Relaxed point defects in Te2Tl2Sr (R-3m)

Each is one defect in a periodic cell, named by the atoms that it adds and removes. Nearby atoms may have rearranged, and its site needn't be the most stable one. Unless it was free, the lattice is the bulk crystal's, which may come from another functional.

One interstitial H atom (HSr10Te20Tl20, charge +1), loosely relaxed in r2SCAN:
51
Lattice="4.7465 5.4808 9.5836 11.8663 -4.1106 0 7.1198 6.851 -9.5836" pbc="T T T"
Te 9.501 5.497 -7.65
Te 14.251 5.508 -7.64
Tl 7.158 4.131 -5.881
Tl 11.873 4.133 -5.91
Tl 16.62 4.12 -5.909
Tl 9.47 8.224 -5.929
Tl 4.74 2.776 -3.674
Tl 9.512 2.772 -3.676
Tl 14.229 2.801 -3.655
Tl 11.811 6.882 -3.715
Tl 16.646 6.816 -3.616
Tl 7.102 6.867 -3.65
Te 7.124 1.355 -1.971
Te 11.87 1.369 -1.955
Te 14.182 5.525 -1.961
Te 11.914 9.636 -1.992
Te 2.393 1.376 -1.936
Te 16.601 1.397 -1.909
Te 9.484 5.507 -1.911
Te 18.989 5.395 -1.76
Sr 7.113 4.064 -0.059
Sr 0.022 0.022 0.003
Sr 4.759 0.003 -0.002
Sr 9.497 0.011 -0.006
Sr 14.224 -0.004 -0.003
Sr 11.84 4.107 -0.008
Sr 16.415 4.145 -0.007
Sr 18.999 8.24 0.039
Sr 9.69 8.253 -0.015
Sr 14.276 8.258 -0.009
H 18.977 3.825 0.539
Te 11.857 -1.354 1.935
Te 4.759 2.766 1.943
Te 9.475 2.778 1.942
Te 21.381 6.849 1.949
Te 7.111 6.899 1.945
Te 16.621 6.858 1.948
Te 14.183 2.724 1.981
Te 11.941 6.85 1.964
Tl 11.8 1.35 3.693
Tl 7.125 1.371 3.707
Tl 9.734 5.422 3.73
Tl 14.295 5.481 3.731
Tl 19.001 5.649 3.749
Tl 16.386 1.265 3.753
Tl 11.934 4.075 5.927
Tl 16.648 4.103 5.912
Tl 7.181 4.155 5.876
Tl 14.127 -0.062 5.999
Te 9.524 2.74 7.63
Te 14.246 2.725 7.64

One interstitial H atom (HSr10Te20Tl20, charge -1), relaxed in r2SCAN:
51
Lattice="4.7465 5.4808 9.5836 11.8663 -4.1106 0 7.1198 6.851 -9.5836" pbc="T T T"
Sr 18.713 2.898 -9.484
H 16.601 4.115 -8.607
Te 9.365 5.495 -7.69
Te 13.943 5.627 -7.542
Tl 16.599 4.105 -6.362
Tl 11.702 4.13 -5.878
Tl 9.595 8.168 -5.904
Tl 7.153 4.015 -5.85
Tl 14.208 2.736 -3.716
Tl 16.646 6.835 -3.692
Tl 7.114 6.934 -3.728
Tl 4.74 2.686 -3.635
Tl 9.474 2.656 -3.623
Tl 11.898 6.885 -3.641
Te 16.649 1.391 -1.982
Te 9.491 5.44 -1.972
Te 7.124 1.307 -1.858
Te 11.844 1.312 -1.897
Te 2.285 1.387 -1.9
Te 14.254 5.465 -1.927
Te 19.026 5.527 -1.897
Te 11.864 9.632 -1.891
Sr 4.639 0.02 -0.01
Sr 14.301 0.051 -0.027
Sr 7.136 4.077 -0.017
Sr 11.868 4.066 -0.01
Sr 16.651 4.147 -0.013
Sr 9.513 8.143 -0.029
Sr 14.256 8.225 -0.002
Sr 9.481 -0.315 0.115
Sr 19.243 8.374 0.111
Te 9.502 2.664 1.9
Te 4.768 2.778 1.923
Te 14.289 2.788 1.922
Te 7.104 6.814 1.906
Te 11.892 6.795 1.923
Te 16.683 6.903 1.91
Te 12.135 -1.224 2.038
Te 21.376 6.548 2.019
Tl 9.474 5.418 3.621
Tl 7.108 1.448 3.713
Tl 16.613 1.367 3.688
Tl 11.936 1.459 3.716
Tl 18.97 5.408 3.689
Tl 14.307 5.496 3.653
Tl 14.25 -0.097 5.837
Tl 11.787 4.187 5.839
Tl 16.647 4.15 5.839
Tl 7.137 4.12 5.973
Te 14.212 2.742 7.327
Te 9.542 2.719 7.678

One interstitial H atom (HSr19Te38Tl38, atomic moments summing to 0.5 μB), relaxed in r2SCAN:
96
Lattice="4.7465 -10.9616 9.5836 -11.8663 -6.851 9.5836 4.7465 -13.702 -9.5836" pbc="T T T"
Sr 4.742 -13.692 -9.571
Te 2.372 -15.07 -7.638
Tl 4.748 -16.439 -5.9
Tl 2.375 -12.328 -5.895
Tl -2.375 -17.804 -3.667
Tl 2.37 -17.83 -3.68
Tl -0.025 -13.683 -3.682
Tl 2.35 -9.572 -3.681
Tl 4.746 -13.695 -3.649
Te 2.327 -15.091 -1.982
Te -0.007 -19.179 -1.93
Te 4.75 -19.14 -1.918
Te -2.382 -15.064 -1.931
Te 0.03 -10.971 -1.915
Te 2.371 -6.837 -1.931
H 4.743 -13.691 -0.098
Sr -2.374 -20.542 0.01
Sr 2.384 -20.533 -0.001
Sr 7.109 -20.524 0.015
Sr -4.741 -16.432 0.02
Sr -0.009 -16.437 0.001
Sr 4.749 -16.325 -0.019
Sr 2.461 -12.377 -0.015
Sr -2.355 -12.326 0.005
Sr 0.003 -8.231 0.006
Te -4.747 -21.918 1.94
Te 0.007 -21.912 1.936
Te 4.748 -21.914 1.945
Te -7.124 -17.8 1.942
Te 2.384 -17.779 1.925
Te 0.027 -13.699 1.941
Te -2.38 -9.593 1.946
Te 2.39 -9.608 1.934
Te 0 -5.482 1.942
Te -2.367 -17.808 1.956
Te -4.738 -13.691 1.951
Te 4.737 -13.701 2.206
Tl -2.37 -23.285 3.676
Tl 2.37 -23.287 3.672
Tl -4.75 -19.18 3.687
Tl 0.03 -19.174 3.675
Tl 4.742 -19.163 3.667
Tl -7.133 -15.054 3.675
Tl -2.357 -15.061 3.676
Tl -4.761 -10.948 3.682
Tl 0.005 -10.95 3.677
Tl -2.371 -6.856 3.68
Tl 2.375 -6.863 3.666
Tl 2.259 -15.14 3.761
Tl -4.741 -24.683 5.899
Tl -0.001 -24.657 5.911
Tl 2.405 -20.564 5.93
Tl -2.345 -20.538 5.899
Tl -4.736 -16.421 5.901
Tl 4.734 -16.435 5.924
Tl -7.09 -12.341 5.943
Tl -2.373 -12.321 5.911
Tl 2.374 -12.325 5.916
Tl -4.752 -8.21 5.917
Tl 0.002 -8.186 5.93
Tl -0.06 -16.473 5.959
Te -4.7 -21.943 7.598
Te -7.121 -17.754 7.601
Te -0.006 -30.129 7.659
Te -2.369 -26.019 7.67
Te 0.014 -21.92 7.651
Te -2.414 -17.828 7.684
Te 2.359 -17.814 7.661
Te -4.735 -13.692 7.662
Te -0.006 -13.704 7.654
Te 4.741 -13.693 7.661
Te -7.123 -9.584 7.656
Te -2.372 -9.581 7.651
Te 2.374 -9.572 7.657
Sr -2.367 -23.28 9.595
Sr -4.853 -19.237 9.573
Sr -0.019 -19.19 9.598
Sr -7.12 -15.066 9.584
Sr -2.382 -15.079 9.601
Sr 2.371 -15.069 9.595
Sr -9.497 -10.955 9.592
Sr -4.744 -10.951 9.592
Sr -0.001 -10.955 9.593
Te -4.76 -24.626 11.523
Te -2.406 -20.548 11.531
Te -4.766 -16.462 11.522
Te -0.002 -16.447 11.53
Te -7.117 -12.329 11.525
Te -2.376 -12.332 11.527
Tl -2.385 -17.808 13.266
Tl -7.122 -17.68 13.341
Tl -4.748 -13.712 13.255
Tl 0.001 -13.7 13.269
Tl -4.667 -21.969 13.351
Tl -4.757 -19.172 15.507
Tl -7.121 -15.015 15.535
